Relaxed structures from a DFT study of W on Zr's site in HfZrO4 (P21)

They can include metastable forms and reference structures, such as a clean host or a free molecule. Learned potentials proposed many of the starting structures, and made any amorphous part.

A periodic cell (Hf32O128WZr31, charge +1, atomic moments summing to 1 μB), relaxed in r2SCAN:
192
Lattice="10.1016 -10.1551 -0.0009 -10.1016 -10.1551 0.0009 -10.097 0 -10.5312" pbc="T T T"
Hf -13.982 -15.219 -10.362
Hf -8.93 -15.22 -10.364
Hf -13.976 -10.155 -10.359
Hf -8.927 -10.155 -10.362
Hf -3.879 -10.152 -10.36
Hf -19.046 -10.143 -10.377
Hf -13.978 -5.075 -10.365
Hf -8.93 -5.072 -10.364
O -7.949 -17.091 -9.768
O -12.951 -11.951 -9.832
O -7.902 -11.957 -9.83
O -2.846 -11.949 -9.831
O -12.962 -6.879 -9.835
O -7.899 -6.868 -9.829
O -2.817 -6.851 -9.82
O -7.882 -1.734 -9.805
O -10.307 -13.986 -9.338
O -5.248 -13.96 -9.326
O -15.36 -8.886 -9.326
O -10.298 -8.882 -9.336
O -5.24 -8.875 -9.329
O -0.176 -8.84 -9.31
O -10.296 -3.789 -9.333
O -5.246 -3.796 -9.333
O -10.192 -16.53 -9.06
O -5.264 -16.505 -9.133
O -15.333 -11.416 -9.118
O -10.283 -11.432 -9.127
O -5.228 -11.419 -9.128
O -0.178 -11.397 -9.135
O -10.288 -6.339 -9.13
O -5.224 -6.339 -9.128
O -7.995 -19.475 -8.559
O -12.992 -14.521 -8.607
O -7.938 -14.52 -8.62
O -2.897 -14.528 -8.613
O -12.998 -9.445 -8.607
O -7.944 -9.448 -8.608
O -2.883 -9.437 -8.614
O -7.944 -4.353 -8.613
W -8.917 -17.768 -8.104
Zr -13.968 -12.682 -8.062
Zr -8.915 -12.686 -8.062
Zr -3.861 -12.682 -8.063
Zr -13.974 -7.607 -8.069
Zr -8.919 -7.606 -8.065
Zr -3.865 -7.6 -8.063
Zr -8.924 -2.522 -8.061
Zr -11.293 -15.223 -7.727
Zr -6.238 -15.207 -7.747
Zr -16.333 -10.144 -7.725
Zr -11.286 -10.149 -7.734
Zr -6.232 -10.143 -7.732
Zr -1.179 -10.136 -7.738
Zr -11.289 -5.064 -7.73
Zr -6.236 -5.064 -7.734
O -7.342 -17.086 -7.2
O -12.256 -11.991 -7.187
O -7.206 -11.988 -7.191
O -2.152 -11.977 -7.192
O -12.276 -6.902 -7.185
O -7.209 -6.907 -7.186
O -2.145 -6.901 -7.189
O -7.217 -1.81 -7.185
O -9.92 -13.974 -6.673
O -4.872 -13.964 -6.679
O -14.977 -8.884 -6.677
O -9.923 -8.882 -6.67
O -4.858 -8.881 -6.669
O 0.253 -8.854 -6.736
O -9.924 -3.798 -6.667
O -4.868 -3.801 -6.667
O -9.833 -16.542 -6.529
O -4.927 -16.506 -6.478
O -14.963 -11.41 -6.471
O -9.901 -11.424 -6.465
O -4.85 -11.419 -6.464
O 0.19 -11.404 -6.464
O -9.912 -6.34 -6.462
O -4.853 -6.343 -6.466
O -7.251 -14.492 -5.981
O -2.212 -14.487 -5.967
O -12.306 -9.414 -5.968
O -7.249 -9.413 -5.964
O -2.167 -9.408 -5.97
O 2.872 -9.437 -5.953
O -7.256 -4.331 -5.966
O -2.191 -4.349 -5.966
Hf -1.158 -7.61 -5.456
Hf -6.24 -17.789 -5.424
Hf -11.271 -12.693 -5.436
Hf -6.22 -12.688 -5.438
Hf -1.175 -12.689 -5.434
Hf -11.28 -7.614 -5.436
Hf -6.222 -7.615 -5.434
Hf -6.222 -2.536 -5.434
Hf -8.916 -15.237 -5.107
Hf -3.89 -15.238 -5.104
Hf -13.978 -10.155 -5.093
Hf -8.927 -10.152 -5.097
Hf 1.191 -10.166 -5.094
Hf -3.868 -10.149 -5.099
Hf -8.93 -5.074 -5.091
Hf -3.877 -5.08 -5.096
O -2.863 -17.034 -4.575
O 2.201 -11.957 -4.561
O -7.895 -11.95 -4.566
O -2.848 -11.947 -4.566
O -7.897 -6.875 -4.554
O -2.837 -6.883 -4.575
O 2.208 -6.874 -4.561
O -2.849 -1.798 -4.569
O -5.249 -13.959 -4.073
O -0.2 -13.959 -4.064
O -10.297 -8.88 -4.067
O -5.243 -8.883 -4.066
O -0.184 -8.883 -4.098
O 4.849 -8.875 -4.069
O -5.249 -3.806 -4.067
O -0.188 -3.805 -4.074
O -5.24 -16.501 -3.864
O -0.185 -16.5 -3.855
O -10.281 -11.422 -3.863
O -5.229 -11.417 -3.863
O -0.177 -11.422 -3.86
O 4.87 -11.42 -3.863
O -5.23 -6.346 -3.857
O -0.183 -6.341 -3.896
O -7.943 -14.526 -3.357
O -2.899 -19.603 -3.341
O -2.902 -14.532 -3.35
O 2.154 -14.531 -3.335
O -7.946 -9.444 -3.335
O -2.89 -9.448 -3.347
O 2.16 -9.448 -3.342
O -2.895 -4.372 -3.347
Zr -3.877 -17.759 -2.8
Zr -8.916 -12.687 -2.803
Zr -3.869 -12.687 -2.801
Zr 1.182 -12.688 -2.793
Zr -8.922 -7.606 -2.797
Zr -3.862 -7.61 -2.801
Zr 1.18 -7.608 -2.805
Zr -3.871 -2.532 -2.799
Zr -6.239 -15.223 -2.467
Zr -1.192 -15.221 -2.468
Zr -11.289 -10.15 -2.478
Zr -6.236 -10.148 -2.468
Zr -1.183 -10.149 -2.473
Zr 3.867 -10.15 -2.462
Zr -6.236 -5.071 -2.465
Zr -1.183 -5.068 -2.477
O -2.162 -17.07 -1.927
O -7.214 -11.979 -1.917
O -2.159 -11.989 -1.924
O 2.894 -11.993 -1.918
O -7.232 -6.902 -1.881
O -2.155 -6.908 -1.929
O 2.888 -6.908 -1.922
O -2.158 -1.831 -1.928
O -4.878 -13.955 -1.403
O 0.183 -13.964 -1.398
O -9.925 -8.885 -1.401
O -4.883 -8.875 -1.395
O 0.176 -8.882 -1.413
O 5.232 -8.883 -1.402
O -4.876 -3.806 -1.402
O 0.176 -3.802 -1.409
O -4.856 -16.494 -1.196
O 0.178 -16.498 -1.172
O -9.905 -11.413 -1.197
O -4.859 -11.417 -1.198
O 0.192 -11.421 -1.199
O 5.245 -11.421 -1.196
O -4.859 -6.347 -1.198
O 0.193 -6.34 -1.209
O -2.209 -14.488 -0.706
O 2.85 -14.509 -0.685
O -7.26 -9.413 -0.674
O -2.208 -9.414 -0.704
O 2.847 -9.415 -0.698
O 7.908 -9.412 -0.694
O -2.207 -4.335 -0.706
O 2.839 -4.321 -0.703
Hf -1.193 -17.779 -0.187
Hf -6.229 -12.68 -0.165
Hf -1.18 -12.692 -0.172
Hf 3.874 -12.692 -0.166
Hf -6.219 -7.621 -0.167
Hf -1.178 -7.614 -0.175
Hf 3.873 -7.612 -0.17
Hf -1.18 -2.535 -0.177

A periodic cell (Hf32O128WZr31, charge -4), relaxed in r2SCAN:
192
Lattice="10.1016 -10.1551 -0.0009 -10.1016 -10.1551 0.0009 -10.097 0 -10.5312" pbc="T T T"
Hf -16.58 -7.846 -10.511
Hf -13.969 -10.159 -10.381
Hf -3.829 -10.159 -10.352
Hf -8.909 -10.12 -10.366
Hf -13.991 -5.119 -10.356
Hf -13.919 -15.248 -10.328
Hf -8.937 -15.133 -10.31
Hf -19.019 -10.167 -10.321
Hf -8.9 -5.059 -10.336
O -2.874 -11.985 -9.854
O -7.945 -1.983 -9.917
O -12.949 -11.961 -9.833
O -7.891 -11.885 -9.845
O -12.899 -6.876 -9.813
O -7.871 -6.879 -9.82
O -2.773 -6.864 -9.809
O -7.674 -16.601 -9.681
O -5.232 -13.977 -9.381
O -10.318 -13.894 -9.312
O -0.303 -8.954 -9.275
O -15.268 -8.936 -9.319
O -10.268 -8.852 -9.32
O -5.232 -8.888 -9.338
O -10.287 -3.816 -9.326
O -5.222 -3.821 -9.334
O -0.257 -11.469 -9.175
O -15.353 -11.442 -9.163
O -10.198 -16.454 -9.092
O -5.135 -16.525 -9.071
O -10.288 -11.367 -9.141
O -5.236 -11.43 -9.113
O -5.199 -6.354 -9.115
O -10.25 -6.335 -9.1
W -8.636 -18.13 -8.639
O -12.974 -14.523 -8.582
O -2.868 -14.526 -8.601
O -7.93 -14.314 -8.61
O -12.956 -9.451 -8.621
O -2.9 -9.482 -8.585
O -7.926 -9.432 -8.598
O -7.94 -4.406 -8.573
O 1.871 -10.064 -8.386
Zr -13.968 -12.678 -8.062
Zr -3.868 -12.718 -8.066
Zr -8.929 -12.603 -8.05
Zr -8.892 -7.589 -8.051
Zr -3.816 -7.624 -8.075
Zr -8.889 -2.47 -8.097
Zr -13.949 -7.617 -8.04
Zr -6.36 -15.339 -7.799
Zr -16.405 -10.125 -7.767
Zr -11.217 -15.258 -7.715
Zr -11.279 -10.115 -7.72
Zr -6.209 -10.133 -7.726
Zr -1.116 -10.118 -7.693
Zr -6.213 -5.06 -7.723
Zr -11.261 -5.045 -7.733
O -7.256 -17.049 -7.168
O -12.256 -11.951 -7.192
O -2.157 -12.005 -7.185
O -7.219 -11.919 -7.167
O -12.232 -6.895 -7.177
O -7.18 -6.911 -7.178
O -2.166 -6.916 -7.171
O -7.136 -1.964 -7.204
O -4.9 -13.98 -6.703
O -9.914 -13.893 -6.675
O -14.959 -8.858 -6.652
O -9.905 -8.855 -6.661
O -4.857 -8.876 -6.658
O -9.893 -3.784 -6.672
O -4.853 -3.801 -6.666
O 0.223 -8.837 -6.647
O -14.945 -11.4 -6.476
O -9.914 -11.373 -6.453
O -4.843 -11.422 -6.464
O 0.202 -11.417 -6.462
O -4.835 -6.338 -6.453
O -4.856 -16.5 -6.443
O -9.88 -6.326 -6.449
O 0.025 -6.194 -6.282
O -7.265 -14.478 -5.968
O -2.192 -14.492 -5.959
O -12.304 -9.382 -5.962
O -7.241 -9.392 -5.951
O -2.196 -9.413 -5.961
O -2.222 -4.28 -5.952
O 2.9 -9.463 -5.925
O -7.211 -4.381 -5.933
Hf -6.255 -17.765 -5.485
Hf -6.222 -12.712 -5.467
Hf -11.28 -12.681 -5.438
Hf -1.159 -12.689 -5.448
Hf -11.255 -7.593 -5.426
Hf -6.199 -7.599 -5.424
Hf -1.141 -7.6 -5.432
Hf -6.208 -2.536 -5.439
Hf -8.926 -15.225 -5.081
Hf -3.891 -15.233 -5.116
Hf -3.858 -10.151 -5.096
Hf -14.001 -10.122 -5.107
Hf -8.911 -10.14 -5.078
Hf 1.166 -10.104 -5.131
Hf -8.905 -5.061 -5.082
Hf -3.853 -5.074 -5.084
O -2.828 -17.016 -4.559
O -2.832 -11.952 -4.565
O 2.201 -11.968 -4.588
O -7.893 -11.946 -4.572
O -2.849 -1.771 -4.564
O -7.885 -6.879 -4.542
O -2.831 -6.851 -4.532
O 2.208 -6.866 -4.539
O -5.231 -13.955 -4.08
O -0.18 -13.948 -4.069
O -10.282 -8.87 -4.07
O -5.228 -8.879 -4.064
O 4.859 -8.858 -4.054
O -5.231 -3.807 -4.059
O -0.195 -3.793 -4.058
O -0.191 -8.864 -4.042
O -0.167 -16.484 -3.858
O -10.279 -11.408 -3.872
O -5.21 -11.432 -3.883
O -0.168 -11.405 -3.87
O 4.869 -11.405 -3.869
O -5.245 -6.35 -3.853
O -5.204 -16.487 -3.844
O -0.145 -6.341 -3.76
O -2.89 -19.584 -3.35
O -7.933 -14.523 -3.314
O -2.877 -14.526 -3.345
O 2.167 -14.537 -3.327
O -7.932 -9.458 -3.312
O -2.888 -9.456 -3.334
O 2.157 -9.443 -3.344
O -2.88 -4.354 -3.326
Zr -3.825 -17.742 -2.777
Zr -8.915 -12.675 -2.793
Zr -3.849 -12.692 -2.805
Zr 1.21 -12.668 -2.809
Zr -8.906 -7.592 -2.775
Zr 1.209 -7.597 -2.772
Zr -3.876 -2.523 -2.8
Zr -3.891 -7.597 -2.748
Zr -6.217 -15.221 -2.468
Zr -1.168 -15.215 -2.453
Zr -6.194 -10.179 -2.482
Zr -11.288 -10.138 -2.459
Zr -1.168 -10.128 -2.476
Zr 3.882 -10.113 -2.475
Zr -6.223 -5.11 -2.401
Zr -1.181 -5.07 -2.444
O -7.15 -12.076 -1.979
O -2.108 -17.045 -1.901
O -2.142 -11.974 -1.933
O 2.901 -11.943 -1.935
O -2.138 -6.924 -1.909
O 2.927 -6.908 -1.914
O -2.168 -1.833 -1.923
O -7.213 -6.983 -1.837
O -4.845 -13.974 -1.41
O 0.166 -13.907 -1.409
O -9.937 -8.869 -1.436
O -4.859 -8.913 -1.397
O 0.196 -8.869 -1.395
O 5.251 -8.869 -1.401
O -4.883 -3.787 -1.416
O 0.195 -3.805 -1.393
O -4.819 -16.497 -1.181
O 0.274 -16.432 -1.202
O -9.914 -11.418 -1.243
O -4.808 -11.449 -1.229
O 0.21 -11.389 -1.204
O 5.246 -11.402 -1.201
O -4.806 -6.32 -1.231
O 0.216 -6.337 -1.15
O -2.188 -14.464 -0.696
O 2.818 -14.407 -0.733
O -7.147 -9.708 -0.673
O -2.176 -9.419 -0.694
O 2.859 -9.38 -0.707
O 7.913 -9.418 -0.697
O -2.201 -4.353 -0.685
O 2.895 -4.395 -0.68
Hf -6.203 -12.711 -0.187
Hf -1.168 -12.656 -0.177
Hf 3.883 -12.677 -0.164
Hf -1.158 -7.606 -0.156
Hf 3.911 -7.601 -0.162
Hf -1.169 -2.534 -0.166
Hf -0.995 -17.752 -0.106

A periodic cell (Hf32O128WZr31, charge -3, atomic moments summing to 1 μB), relaxed in r2SCAN:
192
Lattice="10.1016 -10.1551 -0.0009 -10.1016 -10.1551 0.0009 -10.097 0 -10.5312" pbc="T T T"
Hf -16.522 -7.808 -10.521
Hf -13.957 -10.166 -10.387
Hf -3.847 -10.157 -10.354
Hf -8.913 -10.123 -10.368
Hf -13.994 -5.115 -10.36
Hf -13.946 -15.23 -10.34
Hf -8.949 -15.146 -10.317
Hf -19.023 -10.168 -10.336
Hf -8.909 -5.055 -10.341
O -2.875 -11.974 -9.855
O -7.95 -1.955 -9.912
O -12.948 -11.967 -9.837
O -7.891 -11.894 -9.843
O -12.909 -6.872 -9.817
O -7.879 -6.873 -9.824
O -2.815 -6.869 -9.829
O -7.735 -16.672 -9.699
O -5.24 -13.977 -9.369
O -10.32 -13.907 -9.316
O -15.25 -8.939 -9.33
O -10.27 -8.853 -9.326
O -5.234 -8.884 -9.338
O -0.236 -8.899 -9.302
O -10.294 -3.805 -9.329
O -5.234 -3.814 -9.336
O -15.348 -11.441 -9.163
O -0.259 -11.447 -9.18
O -10.217 -16.485 -9.14
O -5.167 -16.532 -9.076
O -10.287 -11.376 -9.143
O -5.233 -11.425 -9.116
O -10.258 -6.33 -9.107
O -5.212 -6.346 -9.118
O -12.981 -14.533 -8.592
O -2.877 -14.524 -8.604
O -7.934 -14.344 -8.611
O -2.886 -9.459 -8.601
O -12.951 -9.45 -8.623
O -7.93 -9.43 -8.602
O -7.948 -4.394 -8.579
W -8.579 -18.125 -8.51
O 1.877 -10.03 -8.391
Zr -13.966 -12.683 -8.063
Zr -3.861 -12.707 -8.066
Zr -8.928 -12.615 -8.053
Zr -8.899 -7.587 -8.055
Zr -3.842 -7.614 -8.066
Zr -8.895 -2.467 -8.095
Zr -13.948 -7.615 -8.047
Zr -6.328 -15.295 -7.78
Zr -16.381 -10.122 -7.779
Zr -11.221 -15.268 -7.725
Zr -11.276 -10.118 -7.723
Zr -6.217 -10.135 -7.728
Zr -1.114 -10.097 -7.72
Zr -6.225 -5.055 -7.725
Zr -11.266 -5.041 -7.735
O -7.262 -17.028 -7.172
O -12.256 -11.954 -7.196
O -2.156 -11.986 -7.193
O -7.217 -11.927 -7.172
O -12.237 -6.891 -7.178
O -7.187 -6.908 -7.179
O -2.171 -6.916 -7.189
O -7.145 -1.947 -7.207
O -4.895 -13.971 -6.697
O -9.915 -13.902 -6.679
O -14.958 -8.854 -6.66
O -9.906 -8.854 -6.66
O -4.856 -8.876 -6.664
O 0.244 -8.819 -6.679
O -9.898 -3.776 -6.674
O -4.858 -3.798 -6.668
O -14.948 -11.396 -6.481
O -9.912 -11.378 -6.455
O -4.843 -11.416 -6.465
O 0.197 -11.399 -6.472
O -9.887 -6.321 -6.452
O -4.844 -6.336 -6.453
O -4.86 -16.493 -6.447
O 0.032 -6.201 -6.305
O -7.262 -14.469 -5.964
O -2.197 -14.479 -5.965
O -12.302 -9.383 -5.963
O -7.242 -9.393 -5.952
O -2.178 -9.415 -5.973
O -2.22 -4.29 -5.969
O 2.9 -9.447 -5.941
O -7.22 -4.371 -5.937
Hf -6.25 -17.761 -5.48
Hf -6.221 -12.699 -5.459
Hf -1.161 -12.676 -5.454
Hf -11.282 -12.683 -5.445
Hf -11.261 -7.592 -5.429
Hf -6.206 -7.599 -5.423
Hf -1.144 -7.594 -5.439
Hf -6.21 -2.532 -5.443
Hf -8.931 -15.221 -5.092
Hf -3.89 -15.226 -5.115
Hf -13.994 -10.126 -5.109
Hf -8.915 -10.138 -5.081
Hf -3.852 -10.145 -5.101
Hf 1.175 -10.104 -5.136
Hf -8.912 -5.058 -5.086
Hf -3.857 -5.07 -5.088
O -2.835 -17.014 -4.561
O 2.201 -11.96 -4.59
O -7.894 -11.939 -4.571
O -2.833 -11.945 -4.567
O -2.853 -1.777 -4.57
O -7.887 -6.874 -4.543
O -2.836 -6.855 -4.546
O 2.204 -6.864 -4.549
O -5.234 -13.949 -4.079
O -0.187 -13.943 -4.073
O -10.287 -8.866 -4.063
O -5.228 -8.877 -4.069
O -0.187 -8.864 -4.062
O 4.859 -8.858 -4.062
O -5.236 -3.804 -4.062
O -0.196 -3.791 -4.065
O -5.216 -16.485 -3.853
O -0.174 -16.481 -3.859
O -10.283 -11.405 -3.871
O -5.211 -11.423 -3.881
O -0.167 -11.403 -3.875
O 4.87 -11.404 -3.87
O -5.244 -6.348 -3.847
O -0.156 -6.34 -3.778
O 2.16 -9.441 -3.35
O -2.888 -19.586 -3.347
O -7.94 -14.52 -3.321
O -2.883 -14.522 -3.347
O 2.16 -14.537 -3.326
O -7.937 -9.452 -3.313
O -2.884 -9.447 -3.342
O -2.882 -4.354 -3.335
Zr -3.85 -17.746 -2.793
Zr -8.917 -12.674 -2.799
Zr -3.854 -12.685 -2.807
Zr 1.205 -12.667 -2.812
Zr -8.912 -7.59 -2.781
Zr -3.891 -7.597 -2.756
Zr 1.203 -7.594 -2.784
Zr -3.877 -2.524 -2.802
Zr -6.226 -15.217 -2.471
Zr -1.175 -15.208 -2.465
Zr -6.2 -10.169 -2.48
Zr -11.28 -10.132 -2.459
Zr -1.166 -10.128 -2.483
Zr 3.877 -10.12 -2.476
Zr -1.182 -5.067 -2.451
Zr -6.232 -5.108 -2.405
O -7.163 -12.054 -1.972
O -2.131 -17.05 -1.912
O -2.144 -11.973 -1.934
O 2.899 -11.952 -1.935
O -2.15 -6.913 -1.91
O 2.919 -6.906 -1.919
O -2.169 -1.82 -1.926
O -7.228 -6.98 -1.832
O -4.853 -13.968 -1.41
O 0.166 -13.918 -1.412
O -9.917 -8.856 -1.404
O -4.858 -8.909 -1.403
O 0.194 -8.868 -1.403
O 5.246 -8.872 -1.404
O -4.882 -3.796 -1.415
O 0.187 -3.799 -1.397
O -4.831 -16.495 -1.189
O 0.233 -16.456 -1.191
O -9.915 -11.411 -1.24
O -4.816 -11.445 -1.229
O 0.208 -11.393 -1.208
O 5.242 -11.407 -1.201
O -4.842 -6.337 -1.203
O 0.209 -6.333 -1.161
O -2.195 -14.473 -0.701
O 2.819 -14.427 -0.724
O -7.151 -9.663 -0.658
O -2.174 -9.415 -0.701
O 2.856 -9.384 -0.708
O 7.912 -9.404 -0.695
O 2.884 -4.381 -0.686
O -2.21 -4.344 -0.692
Hf -6.212 -12.703 -0.188
Hf -1.168 -12.663 -0.181
Hf 3.877 -12.683 -0.166
Hf -1.162 -7.603 -0.16
Hf 3.899 -7.6 -0.166
Hf -1.176 -2.531 -0.171
Hf -1.103 -17.736 -0.139

A periodic cell (Hf16O64WZr15, charge +2), relaxed in HSE06:
96
Lattice="-0.0046 0 10.5321 10.0993 0 5.2652 -0.0023 10.1551 5.266" pbc="T T T"
O 2.12 0.887 1.986
W 1.164 2.558 2.443
O 2.662 3.162 3.268
O 0.241 1.367 3.695
O 5.222 1.271 3.846
O 0.169 6.331 3.864
O 0.258 3.76 3.999
O 7.917 0.726 4.545
O 2.849 5.812 4.529
O 2.883 0.712 4.574
Hf 3.882 2.492 5.155
Hf 1.186 5.086 5.444
O 2.211 3.291 5.967
O 7.268 3.305 5.983
O 2.227 8.439 6.016
O 4.878 1.272 6.481
O 9.961 1.334 6.461
O 4.861 6.344 6.469
O 4.881 3.801 6.698
O 2.2 0.736 7.195
O 7.239 0.742 7.173
O 2.183 5.826 7.171
O 7.215 5.803 7.176
Zr 1.179 2.533 7.72
Zr 6.243 2.552 7.746
Zr 1.179 7.634 7.734
Zr 6.236 7.618 7.729
Zr 3.864 5.083 8.066
Zr 8.888 5.1 8.079
Zr 3.87 10.152 8.068
O 7.936 3.282 8.62
O 7.93 8.329 8.611
O 2.862 8.36 8.627
O 2.83 3.282 8.652
O 0.158 1.262 9.07
O 5.227 1.28 9.127
O 0.189 6.362 9.125
O 5.224 6.353 9.122
O 5.227 3.807 9.323
O 0.182 8.932 9.326
O 5.231 8.897 9.315
O 0.138 3.81 9.359
O 2.857 0.735 9.84
O 7.953 0.751 9.808
O 2.856 5.807 9.833
O 7.907 5.804 9.822
Hf 3.874 2.522 10.354
Hf 8.908 2.548 10.366
Hf 3.882 7.619 10.36
Hf 8.924 7.619 10.367
Hf 1.166 0.009 10.67
Hf 6.246 0.003 10.703
Hf 1.179 5.082 10.681
Hf 6.217 5.077 10.696
Hf 1.226 10.104 10.722
Hf 6.23 10.142 10.698
O 7.217 3.27 11.229
O 7.245 8.359 11.244
O 2.095 3.165 11.301
O 2.204 8.338 11.266
O 4.847 1.26 11.743
O 9.949 1.253 11.668
O 4.852 6.352 11.755
O 9.912 6.364 11.75
O 4.807 3.804 11.946
O 9.913 3.811 11.932
O 4.88 8.891 11.949
O 9.928 8.919 11.936
O 7.234 0.745 12.444
O 2.173 5.773 12.44
O 7.211 5.795 12.446
Zr 6.203 2.539 12.984
Zr 1.191 7.586 13.02
Zr 6.247 7.626 13.006
Zr 3.889 5.146 13.311
Zr 8.9 5.095 13.338
Zr 3.875 10.141 13.345
Zr 8.901 10.154 13.307
O 7.872 3.281 13.872
O 2.874 8.329 13.888
O 7.936 8.35 13.873
O 5.23 6.359 14.384
O 5.107 3.806 14.587
O 0.193 8.883 14.598
O 5.238 8.889 14.603
O 7.889 5.837 15.076
Hf 8.869 2.508 15.578
Hf 3.871 7.627 15.646
Hf 8.925 7.618 15.631
Hf 6.213 5.076 15.959
O 7.262 8.38 16.516
O 9.897 6.295 16.996
O 4.884 8.892 17.218
O 9.942 8.853 17.226
O 10.02 3.746 17.339
Zr 8.907 10.126 18.559

A periodic cell (Hf16O64WZr15, charge +1, net moment 1 μB), relaxed in HSE06:
96
Lattice="-0.0046 0 10.5321 10.0993 0 5.2652 -0.0023 10.1551 5.266" pbc="T T T"
O 2.123 0.851 1.98
W 1.189 2.546 2.432
Zr 3.871 0.001 2.804
O 2.744 3.241 3.34
O 0.253 1.302 3.782
O 5.229 1.268 3.842
O 0.174 6.335 3.849
O 0.261 3.764 4
O 2.85 5.831 4.544
O 2.888 0.711 4.574
O 7.918 0.735 4.559
Hf 3.863 2.514 5.116
Hf 1.188 5.073 5.429
O 2.21 3.287 5.998
O 7.266 3.3 5.981
O 2.223 8.428 6.01
O 4.872 1.277 6.475
O 9.935 1.313 6.496
O 4.866 6.351 6.469
O 4.879 3.807 6.689
O 2.186 0.732 7.196
O 7.231 0.733 7.185
O 2.183 5.819 7.175
O 7.226 5.803 7.178
Zr 1.183 2.539 7.728
Zr 6.239 2.549 7.737
Zr 1.181 7.625 7.733
Zr 6.237 7.619 7.734
Zr 8.92 0.011 8.059
Zr 3.865 5.08 8.064
Zr 8.908 5.079 8.063
O 7.941 3.267 8.608
O 7.93 8.336 8.61
O 2.866 8.352 8.619
O 2.846 3.275 8.653
O 0.17 1.266 9.103
O 5.227 1.277 9.124
O 5.227 6.349 9.117
O 0.184 6.351 9.116
O 0.159 3.811 9.338
O 5.234 3.806 9.323
O 0.181 8.904 9.329
O 5.231 8.893 9.322
O 2.856 0.738 9.846
O 7.942 0.743 9.817
O 2.863 5.803 9.831
O 7.915 5.8 9.818
Hf 8.936 2.542 10.347
Hf 3.878 2.53 10.362
Hf 3.877 7.615 10.367
Hf 8.919 7.613 10.364
Hf 1.163 0.009 10.684
Hf 6.242 0 10.703
Hf 1.175 5.081 10.69
Hf 6.228 5.071 10.697
Hf 1.199 10.137 10.704
Hf 6.228 10.148 10.702
O 7.237 3.262 11.229
O 7.24 8.351 11.239
O 2.137 3.212 11.306
O 2.198 8.347 11.252
O 4.854 1.262 11.742
O 9.931 1.264 11.707
O 4.859 6.346 11.745
O 9.922 6.357 11.737
O 4.842 3.803 11.943
O 9.916 3.811 11.926
O 9.927 8.908 11.944
O 4.876 8.891 11.954
O 2.176 5.799 12.442
O 7.221 5.795 12.445
O 7.229 0.729 12.451
Zr 6.225 2.538 12.988
Zr 1.19 7.606 13.008
Zr 6.241 7.619 13.003
Zr 3.865 5.103 13.32
Zr 8.909 5.086 13.328
Zr 3.867 10.154 13.337
O 7.9 3.27 13.875
O 2.869 8.344 13.887
O 7.929 8.346 13.873
O 5.223 6.349 14.38
O 5.162 3.804 14.587
O 0.188 8.884 14.601
O 5.236 8.889 14.6
O 7.895 5.826 15.075
Hf 8.897 2.522 15.606
Hf 3.871 7.626 15.638
Hf 8.92 7.616 15.627
Hf 6.215 5.076 15.961
O 7.252 8.368 16.512
O 9.902 6.316 16.994
O 4.881 8.892 17.221
O 9.933 8.871 17.223
O 10.008 3.775 17.276
Zr 8.913 10.142 18.579

A periodic cell (Hf16O64WZr15, net moment 2 μB), relaxed in HSE06:
96
Lattice="-0.0046 0 10.5321 10.0993 0 5.2652 -0.0023 10.1551 5.266" pbc="T T T"
O 2.179 0.828 1.924
W 1.156 2.514 2.425
Zr 3.864 0.009 2.797
O 2.824 3.237 3.352
O 5.233 1.263 3.843
O 0.174 6.352 3.845
O 0.223 1.289 3.853
O 0.21 3.803 4.016
O 2.884 0.7 4.571
O 7.916 0.735 4.565
O 2.846 5.827 4.55
Hf 3.845 2.524 5.083
Hf 1.18 0.006 5.436
Hf 1.175 5.069 5.417
O 2.189 3.278 5.99
O 7.239 3.281 5.972
O 2.211 8.403 5.994
O 4.861 1.274 6.473
O 9.911 1.284 6.506
O 4.861 6.353 6.466
O 4.867 3.813 6.684
O 2.172 0.731 7.195
O 7.222 0.721 7.192
O 2.174 5.809 7.176
O 7.222 5.796 7.182
Zr 1.178 2.549 7.733
Zr 6.226 2.544 7.731
Zr 1.18 7.62 7.733
Zr 6.235 7.617 7.732
Zr 3.866 0.008 8.065
Zr 8.924 0.015 8.07
Zr 3.859 5.081 8.062
Zr 8.922 5.074 8.055
O 2.859 3.268 8.631
O 7.92 3.263 8.609
O 2.87 8.346 8.605
O 7.928 8.338 8.606
O 0.176 1.277 9.128
O 5.228 1.272 9.12
O 5.224 6.347 9.109
O 0.172 6.355 9.111
O 0.174 3.818 9.322
O 5.226 3.808 9.327
O 0.178 8.897 9.33
O 5.233 8.887 9.324
O 2.855 0.74 9.829
O 7.928 0.738 9.824
O 2.85 5.818 9.818
O 7.911 5.808 9.815
Hf 8.938 2.546 10.346
Hf 3.861 2.538 10.377
Hf 3.869 7.615 10.364
Hf 8.917 7.616 10.36
Hf 1.17 0.012 10.702
Hf 1.181 5.069 10.714
Hf 6.228 5.072 10.697
Hf 6.223 10.152 10.705
O 7.244 3.268 11.236
O 7.235 8.348 11.236
O 2.189 8.358 11.242
O 2.191 3.294 11.279
O 4.866 1.268 11.735
O 9.909 1.274 11.744
O 4.861 6.344 11.73
O 9.917 6.355 11.73
O 4.873 3.806 11.947
O 9.914 3.817 11.93
O 9.924 8.897 11.948
O 4.87 8.887 11.953
O 2.181 5.832 12.444
O 7.224 5.797 12.448
O 7.222 0.717 12.456
Zr 6.231 2.539 12.994
Zr 1.184 7.623 12.999
Zr 6.23 7.611 13
Zr 8.914 0.003 13.33
Zr 3.835 5.055 13.323
Zr 8.911 5.086 13.328
O 7.916 3.263 13.877
O 7.922 8.339 13.872
O 2.865 8.351 13.883
O 5.211 6.338 14.373
O 5.201 3.8 14.59
O 0.183 8.896 14.599
O 5.232 8.885 14.594
O 7.894 5.817 15.08
Hf 8.911 2.541 15.627
Hf 3.868 7.62 15.627
Hf 8.916 7.613 15.624
Hf 6.212 5.074 15.963
Hf 6.231 10.153 15.966
O 7.241 8.355 16.505
O 9.904 6.335 16.999
O 9.933 3.781 17.216
O 4.875 8.892 17.217
O 9.92 8.887 17.216
